Relaxed surfaces of MoNb3 (P4/mmm)

Miller indices refer to the conventional cell with roughly a = 3.3 Å, c = 6.5 Å. A slab's termination, or an adsorbate's site, needn't be the most stable one. Unless it was free, the lattice is the bulk crystal's, which may come from another functional.

A (110) slab (4 Mo and 12 Nb atoms), relaxed in RPBE:
16
Lattice="4.6249 0 0 0 6.629 0 0 0 21.7174" pbc="T T F"
Nb 0 3.314 7.449
Mo 0 0 7.522
Nb 2.312 1.58 7.468
Nb 2.312 5.049 7.468
Mo 2.312 0 9.683
Nb 0 1.62 9.69
Nb 2.312 3.314 9.664
Nb 0 5.009 9.69
Mo 0 0 12.035
Nb 2.312 1.62 12.027
Nb 2.312 5.009 12.027
Nb 0 3.314 12.054
Mo 2.312 0 14.195
Nb 0 1.58 14.25
Nb 0 5.049 14.25
Nb 2.312 3.314 14.269

A (110) slab with H added as an adsorbate (1 H, 8 Mo and 24 Nb atoms), relaxed in RPBE with the first 16 atoms held:
33
Lattice="4.6249 6.629 0 -4.6249 6.629 0 0 0 21.7174" pbc="T T F"
Nb 0 3.314 6.199
Nb -2.312 5.049 6.218
Nb 2.312 5.049 6.218
Nb -2.312 8.209 6.218
Nb 2.312 8.209 6.218
Nb 0 9.943 6.199
Mo 0 0 6.272
Mo 0 6.629 6.272
Nb 0 1.62 8.44
Nb -2.312 3.314 8.414
Nb 2.312 3.314 8.414
Nb 0 5.009 8.44
Mo -2.312 6.629 8.433
Mo 2.312 6.629 8.433
Nb 0 8.249 8.44
Nb 0 11.638 8.44
Nb 0.018 3.314 10.811
Nb -2.312 5.003 10.785
Nb 2.312 5.019 10.782
Mo -4.62 6.628 10.78
Mo 0.005 6.63 10.78
Nb -2.313 8.239 10.782
Nb 2.313 8.255 10.785
Nb -0.002 9.943 10.806
Mo -2.333 6.613 12.943
Mo 2.292 6.645 12.943
Nb 0.043 1.62 13.032
Nb 0.043 5.009 13.032
Nb 0.003 8.175 12.994
Nb -2.266 9.943 13.011
Nb 2.287 9.943 13.02
Nb 0.003 11.712 12.994
H -0.606 3.314 14.072

A (110) slab with H added as an adsorbate (1 H, 8 Mo and 24 Nb atoms), relaxed in RPBE with the first 16 atoms held:
33
Lattice="4.6249 6.629 0 -4.6249 6.629 0 0 0 21.7174" pbc="T T F"
Nb 0 3.314 6.199
Nb -2.312 5.049 6.218
Nb 2.312 5.049 6.218
Nb -2.312 8.209 6.218
Nb 2.312 8.209 6.218
Nb 0 9.943 6.199
Mo 0 0 6.272
Mo 0 6.629 6.272
Nb 0 1.62 8.44
Nb -2.312 3.314 8.414
Nb 2.312 3.314 8.414
Nb 0 5.009 8.44
Mo -2.312 6.629 8.433
Mo 2.312 6.629 8.433
Nb 0 8.249 8.44
Nb 0 11.638 8.44
Nb 0.008 3.318 10.801
Nb -2.311 5.003 10.783
Nb 2.309 5.015 10.785
Mo -4.612 6.629 10.808
Mo -0.01 6.629 10.784
Nb 2.309 8.243 10.785
Nb -2.311 8.255 10.783
Nb 0.008 9.94 10.801
Mo -2.278 6.629 12.941
Mo 2.261 6.629 12.946
Nb 0.04 1.585 13.023
Nb 2.3 3.336 13.013
Nb -0.002 5.035 13.006
Nb -0.002 8.223 13.006
Nb 2.3 9.922 13.013
Nb 0.04 11.673 13.023
H 3.828 6.629 14.078

A (110) slab with H added as an adsorbate (1 H, 8 Mo and 24 Nb atoms), relaxed in RPBE with the first 16 atoms held:
33
Lattice="4.6249 6.629 0 -4.6249 6.629 0 0 0 21.7174" pbc="T T F"
Nb 0 3.314 6.199
Nb -2.312 5.049 6.218
Nb 2.312 5.049 6.218
Nb -2.312 8.209 6.218
Nb 2.312 8.209 6.218
Nb 0 9.943 6.199
Mo 0 0 6.272
Mo 0 6.629 6.272
Nb 0 1.62 8.44
Nb -2.312 3.314 8.414
Nb 2.312 3.314 8.414
Nb 0 5.009 8.44
Mo -2.312 6.629 8.433
Mo 2.312 6.629 8.433
Nb 0 8.249 8.44
Nb 0 11.638 8.44
Nb -0.008 3.307 10.812
Nb -2.299 5.006 10.792
Nb 2.304 5.008 10.774
Mo -0.002 6.633 10.791
Mo 4.62 6.623 10.792
Nb -2.307 8.249 10.77
Nb 2.312 8.246 10.776
Nb -0.009 9.95 10.807
Mo 2.311 6.638 12.945
Nb -0.02 1.556 12.998
Nb 0.038 5.041 13.001
Mo -2.264 6.612 12.977
Nb -0.015 8.222 12.998
Nb -2.322 9.901 13.018
Nb -0.046 11.665 12.994
Nb -2.29 3.32 13.054
H -2.908 5.051 14.031

A (110) slab with S added as an adsorbate (8 Mo, 24 Nb and 1 S atoms), relaxed in RPBE with the first 16 atoms held:
33
Lattice="4.6249 6.629 0 -4.6249 6.629 0 0 0 21.7174" pbc="T T F"
Nb 0 3.314 6.199
Nb -2.312 5.049 6.218
Nb 2.312 5.049 6.218
Nb -2.312 8.209 6.218
Nb 2.312 8.209 6.218
Nb 0 9.943 6.199
Mo 0 0 6.272
Mo 0 6.629 6.272
Nb 0 1.62 8.44
Nb -2.312 3.314 8.414
Nb 2.312 3.314 8.414
Nb 0 5.009 8.44
Mo -2.312 6.629 8.433
Mo 2.312 6.629 8.433
Nb 0 8.249 8.44
Nb 0 11.638 8.44
Mo 0 6.663 10.746
Mo 0 13.224 10.746
Nb 0 3.315 10.819
Nb -2.31 5.006 10.786
Nb 2.31 5.006 10.786
Nb -2.315 8.253 10.786
Nb 2.315 8.253 10.786
Nb 0 9.944 10.83
Mo -2.312 6.629 12.91
Mo 2.312 6.629 12.91
Nb 0 1.529 13.031
Nb 0 5.101 13.031
Nb 0 8.233 12.993
Nb 0 11.655 12.993
Nb -2.269 3.315 13.112
Nb 2.269 3.315 13.112
S 0 3.315 14.734

A (110) slab with S added as an adsorbate (8 Mo, 24 Nb and 1 S atoms), relaxed in RPBE with the first 16 atoms held:
33
Lattice="4.6249 6.629 0 -4.6249 6.629 0 0 0 21.7174" pbc="T T F"
Nb 0 3.314 6.199
Nb -2.312 5.049 6.218
Nb 2.312 5.049 6.218
Nb -2.312 8.209 6.218
Nb 2.312 8.209 6.218
Nb 0 9.943 6.199
Mo 0 0 6.272
Mo 0 6.629 6.272
Nb 0 1.62 8.44
Nb -2.312 3.314 8.414
Nb 2.312 3.314 8.414
Nb 0 5.009 8.44
Mo -2.312 6.629 8.433
Mo 2.312 6.629 8.433
Nb 0 8.249 8.44
Nb 0 11.638 8.44
Nb 2.312 8.272 10.733
Nb -0.001 3.314 10.813
Nb -2.312 5 10.8
Nb 2.312 5 10.789
Mo 0.005 6.616 10.793
Nb -2.312 8.22 10.754
Nb 0.001 9.943 10.813
Mo -0.005 13.245 10.793
Nb -0.011 1.543 12.964
Mo -2.312 6.581 12.951
Mo 2.312 6.662 12.97
Nb 0.011 8.172 12.964
Nb -2.312 9.82 13.048
Nb 2.312 9.92 13.023
Nb 0.007 5.014 13.069
Nb -0.007 11.643 13.069
S 2.312 4.995 14.694

A (102) slab (4 Mo and 12 Nb atoms), relaxed in RPBE:
16
Lattice="3.2703 0 0 0 9.3125 0 0 0 21.8437" pbc="T T F"
Nb 0 2.406 7.462
Nb 1.635 4.773 7.539
Nb 1.635 9.3 7.487
Mo 0 7.056 7.583
Nb 0 0.086 9.732
Mo 0 4.717 9.743
Nb 1.635 7.018 9.747
Nb 1.635 2.449 9.757
Nb 1.635 0.123 12.097
Mo 0 2.423 12.101
Nb 1.635 4.692 12.087
Nb 0 7.055 12.112
Mo 0 0.085 14.26
Nb 1.635 2.367 14.305
Nb 0 4.735 14.382
Nb 1.635 7.153 14.357

A (102) slab with H added as an adsorbate (1 H, 8 Mo and 24 Nb atoms), relaxed in RPBE with the first 16 atoms held:
33
Lattice="6.5406 0 0 0 9.3125 0 0 0 21.8437" pbc="T T F"
Nb 0 2.406 6.212
Nb 3.27 2.406 6.212
Nb 1.635 9.3 6.237
Nb 4.905 9.3 6.237
Nb 1.635 4.773 6.289
Nb 4.905 4.773 6.289
Mo 0 7.056 6.333
Mo 3.27 7.056 6.333
Nb 0 0.086 8.482
Nb 3.27 0.086 8.482
Nb 1.635 2.449 8.507
Nb 4.905 2.449 8.507
Mo 0 4.717 8.493
Mo 3.27 4.717 8.493
Nb 1.635 7.018 8.497
Nb 4.905 7.018 8.497
Nb 1.635 0.123 10.849
Nb 4.905 0.12 10.836
Mo 0.001 2.427 10.85
Mo 3.27 2.427 10.85
Nb 1.635 4.701 10.817
Nb 4.905 4.699 10.852
Nb 0 7.054 10.864
Nb 3.27 7.054 10.864
Mo 0.002 0.085 13.006
Mo 3.268 0.085 13.006
Nb 1.635 2.381 13.044
Nb 4.905 2.355 13.06
Nb 1.635 7.15 13.114
Nb 4.905 7.188 13.111
Nb 0.004 4.76 13.163
Nb 3.266 4.76 13.163
H 4.905 4.044 14.197

A (102) slab with H added as an adsorbate (1 H, 8 Mo and 24 Nb atoms), relaxed in RPBE with the first 16 atoms held:
33
Lattice="6.5406 0 0 0 9.3125 0 0 0 21.8437" pbc="T T F"
Nb 0 2.406 6.212
Nb 3.27 2.406 6.212
Nb 1.635 9.3 6.237
Nb 4.905 9.3 6.237
Nb 1.635 4.773 6.289
Nb 4.905 4.773 6.289
Mo 0 7.056 6.333
Mo 3.27 7.056 6.333
Nb 0 0.086 8.482
Nb 3.27 0.086 8.482
Nb 1.635 2.449 8.507
Nb 4.905 2.449 8.507
Mo 0 4.717 8.493
Mo 3.27 4.717 8.493
Nb 1.635 7.018 8.497
Nb 4.905 7.018 8.497
Nb 1.638 0.13 10.842
Nb 4.903 0.13 10.842
Mo 3.27 2.41 10.834
Nb 1.637 4.69 10.839
Nb 4.904 4.69 10.839
Mo 0 2.414 10.86
Nb 0 7.065 10.857
Nb 3.27 7.057 10.861
Mo 0 0.058 13.01
Mo 3.27 0.09 13.01
Nb 1.638 2.342 13.084
Nb 4.903 2.342 13.084
Nb 0 4.768 13.119
Nb 3.27 4.752 13.134
Nb 1.642 7.152 13.109
Nb 4.899 7.152 13.109
H 0 3.018 14.143

A (102) slab with S added as an adsorbate (8 Mo, 24 Nb and 1 S atoms), relaxed in RPBE with the first 16 atoms held:
33
Lattice="6.5406 0 0 0 9.3125 0 0 0 21.8437" pbc="T T F"
Nb 0 2.406 6.212
Nb 3.27 2.406 6.212
Nb 1.635 9.3 6.237
Nb 4.905 9.3 6.237
Nb 1.635 4.773 6.289
Nb 4.905 4.773 6.289
Mo 0 7.056 6.333
Mo 3.27 7.056 6.333
Nb 0 0.086 8.482
Nb 3.27 0.086 8.482
Nb 1.635 2.449 8.507
Nb 4.905 2.449 8.507
Mo 0 4.717 8.493
Mo 3.27 4.717 8.493
Nb 1.635 7.018 8.497
Nb 4.905 7.018 8.497
Nb 4.905 0.127 10.846
Nb 1.635 4.692 10.849
Nb 4.905 4.697 10.777
Nb 1.635 0.13 10.865
Mo 0.002 2.418 10.853
Mo 3.268 2.418 10.852
Nb 0.006 7.067 10.87
Nb 3.264 7.068 10.87
Mo 0.03 0.088 13.022
Mo 3.241 0.088 13.022
Nb 4.905 2.364 13.01
Nb 1.634 2.385 13.136
Nb 3.346 4.747 13.143
Nb 6.465 4.747 13.143
Nb 4.905 7.176 13.09
Nb 1.635 7.144 13.169
S 1.635 4.572 14.865

A (102) slab with S added as an adsorbate (8 Mo, 24 Nb and 1 S atoms), relaxed in RPBE with the first 16 atoms held:
33
Lattice="6.5406 0 0 0 9.3125 0 0 0 21.8437" pbc="T T F"
Nb 0 2.406 6.212
Nb 3.27 2.406 6.212
Nb 1.635 9.3 6.237
Nb 4.905 9.3 6.237
Nb 1.635 4.773 6.289
Nb 4.905 4.773 6.289
Mo 0 7.056 6.333
Mo 3.27 7.056 6.333
Nb 0 0.086 8.482
Nb 3.27 0.086 8.482
Nb 1.635 2.449 8.507
Nb 4.905 2.449 8.507
Mo 0 4.717 8.493
Mo 3.27 4.717 8.493
Nb 1.635 7.018 8.497
Nb 4.905 7.018 8.497
Nb 4.905 0.122 10.772
Mo 0 2.416 10.846
Mo 3.271 2.416 10.846
Nb 4.905 4.693 10.838
Nb 1.635 0.132 10.852
Nb 1.635 4.693 10.858
Nb 0.006 7.059 10.868
Nb 3.264 7.059 10.868
Nb 4.905 2.36 13.017
Mo 3.347 0.1 13.051
Mo 6.464 0.1 13.051
Nb 1.635 2.356 13.124
Nb 0.02 4.739 13.136
Nb 3.25 4.739 13.136
Nb 4.905 7.146 13.067
Nb 1.635 7.149 13.17
S 1.635 0.145 14.738
